Relaxed structures: TiCo6Si6

Films of TiCo6Si6 with (10-11) faces were cut to different thicknesses. Each has the bulk's composition, and bare surfaces. Indices refer to the conventional cell of the ordered crystal (P6/mmm). The in-plane lattice was held at the bulk's, and all atoms relaxed.

TiCo6Si6 (P6/mmm), spin-polarized, relaxed in r2SCAN:
{"group": "P6/mmm", "cell": {"a": 4.813, "c": 7.412}, "sites": [["Co", "6i", 0, 0.5, 0.249], ["Si", "2c", "1/3", "2/3", 0], ["Si", "2d", "1/3", "2/3", 0.5], ["Si", "2e", 0, 0, 0.3395], ["Ti", "1a", 0, 0, 0]]}

The (10-11) surface of TiCo6Si6 (P6/mmm), 3.6 Å film, spin-polarized, relaxed in r2SCAN:
13
Lattice="4.8131 0 0 -2.4066 8.5038 0 0 0 15.4524" pbc="T T F"
Si 2.407 3.323 5.49
Co 0 2.803 5.92
Co -1.229 4.528 7.049
Co 1.229 4.528 7.049
Si 0 0.907 7.101
Si 0 6.345 7.539
Ti 2.407 2.042 7.726
Si 2.407 6.244 7.913
Si 0 3.177 8.351
Co -1.177 8.06 8.403
Co 1.177 8.06 8.403
Co 0 1.282 9.532
Si 2.407 0.762 9.963

The (10-11) surface of TiCo6Si6 (P6/mmm), 3.6 Å film, spin-polarized, relaxed in PBEsol:
13
Lattice="4.806 0 0 -2.403 8.4931 0 0 0 15.4524" pbc="T T F"
Si 2.403 3.305 5.613
Co 0 2.734 6.065
Si 0 0.853 7.088
Co -1.196 4.54 7.068
Co 1.196 4.54 7.068
Si 0 6.389 7.506
Ti 2.403 2.04 7.726
Si 2.403 6.184 7.946
Si 0 3.227 8.364
Co -1.207 8.032 8.385
Co 1.207 8.032 8.385
Co 0 1.346 9.388
Si 2.403 0.774 9.839

The (10-11) surface of TiCo6Si6 (P6/mmm), 7.3 Å film, spin-polarized, relaxed in r2SCAN (doubtful):
26
Lattice="4.8131 0 0 -2.4066 8.5038 0 0 0 19.0806" pbc="T T F"
Si 0 1.366 6.547
Si 2.407 4.291 6.639
Co 0 3.593 6.751
Co -1.112 7.978 6.856
Co 1.112 7.978 6.856
Si 0 5.863 6.978
Ti 2.407 2.002 7.68
Si 2.407 6.499 8.088
Co 0 0.281 8.737
Co -1.188 4.603 8.667
Co 1.188 4.603 8.667
Si 0 2.643 8.832
Si 0 8.405 9.11
Si 0 6.226 9.97
Si 2.407 3.484 10.248
Co 2.407 5.846 10.343
Co 1.219 1.524 10.413
Co 3.594 1.524 10.413
Si 2.407 8.132 10.993
Ti 0 4.125 11.401
Si 2.407 0.263 12.103
Co -1.112 6.652 12.225
Co 1.112 6.652 12.225
Co 2.407 2.534 12.33
Si 0 1.836 12.441
Si 2.407 4.761 12.533

The (10-11) surface of TiCo6Si6 (P6/mmm), 7.3 Å film, spin-polarized, relaxed in PBEsol:
26
Lattice="4.806 0 0 -2.403 8.4931 0 0 0 19.0806" pbc="T T F"
Si 0 1.294 6.562
Si 2.403 4.219 6.645
Co 0 3.545 6.78
Si 0 5.89 6.969
Co -1.117 7.972 6.967
Co 1.117 7.972 6.967
Ti 2.403 1.972 7.718
Si 2.403 6.539 8.105
Co -1.186 4.625 8.646
Co 1.186 4.625 8.646
Co 0 0.33 8.76
Si 0 2.67 8.876
Si 0 8.353 9.02
Si 0 6.259 10.06
Si 2.403 3.449 10.204
Co 2.403 5.789 10.321
Co 1.217 1.494 10.434
Co 3.589 1.494 10.434
Si 2.403 8.074 10.976
Ti 0 4.147 11.363
Si 2.403 0.23 12.112
Co -1.117 6.641 12.113
Co 1.117 6.641 12.113
Co 2.403 2.574 12.3
Si 0 1.9 12.435
Si 2.403 4.825 12.518

The (10-11) surface of TiCo6Si6 (P6/mmm), 10.9 Å film, spin-polarized, relaxed in r2SCAN (doubtful):
39
Lattice="4.8131 0 0 -2.4066 8.5038 0 0 0 22.7087" pbc="T T F"
Si 0 1.396 6.495
Si 2.407 4.345 6.654
Co 0 3.612 6.767
Co -1.115 7.985 6.853
Co 1.115 7.985 6.853
Si 0 5.883 7.006
Ti 2.407 2.034 7.664
Si 2.407 6.541 8.188
Co 0 0.369 8.66
Co -1.185 4.628 8.677
Co 1.185 4.628 8.677
Si 0 2.671 8.854
Si 0 8.418 9.07
Si 0 6.28 10.106
Si 2.407 3.406 10.18
Co 1.198 1.47 10.442
Co 3.615 1.47 10.442
Co 2.407 5.728 10.414
Si 2.407 7.998 10.773
Ti 0 4.085 11.354
Si 2.407 0.172 11.936
Co 2.407 2.441 12.295
Co -1.198 6.7 12.267
Co 1.198 6.7 12.267
Si 2.407 4.763 12.528
Si 0 1.889 12.602
Si 2.407 8.256 13.638
Si 0 5.499 13.854
Co 1.185 3.541 14.032
Co 3.628 3.541 14.032
Co 0 7.8 14.049
Si 2.407 1.628 14.52
Ti 2.407 6.135 15.045
Si 0 2.287 15.703
Co 1.115 0.185 15.856
Co 3.698 0.185 15.856
Co 0 4.558 15.942
Si 2.407 3.824 16.055
Si 0 6.774 16.213

The (10-11) surface of TiCo6Si6 (P6/mmm), 10.9 Å film, spin-polarized, relaxed in PBEsol:
39
Lattice="4.806 0 0 -2.403 8.4931 0 0 0 22.7087" pbc="T T F"
Si 0 1.298 6.513
Si 2.403 4.234 6.66
Co 0 3.546 6.79
Si 0 5.887 6.992
Co -1.113 7.967 6.963
Co 1.113 7.967 6.963
Ti 2.403 1.979 7.721
Si 2.403 6.557 8.153
Co 0 0.395 8.688
Co -1.188 4.634 8.659
Co 1.188 4.634 8.659
Si 0 2.689 8.887
Si 0 8.356 9.014
Si 0 6.258 10.123
Si 2.403 3.415 10.193
Co 1.201 1.474 10.442
Co 3.605 1.474 10.442
Co 2.403 5.743 10.39
Si 2.403 8 10.786
Ti 0 4.079 11.354
Si 2.403 0.159 11.922
Co 2.403 2.416 12.318
Co -1.201 6.685 12.267
Co 1.201 6.685 12.267
Si 2.403 4.744 12.515
Si 0 1.901 12.586
Si 2.403 8.296 13.695
Si 0 5.47 13.822
Co 0 7.764 14.02
Co 1.188 3.525 14.05
Co 3.618 3.525 14.05
Si 2.403 1.602 14.555
Ti 2.403 6.18 14.988
Co 1.113 0.192 15.745
Co 3.693 0.192 15.745
Si 0 2.272 15.716
Co 0 4.613 15.918
Si 2.403 3.925 16.048
Si 0 6.861 16.196
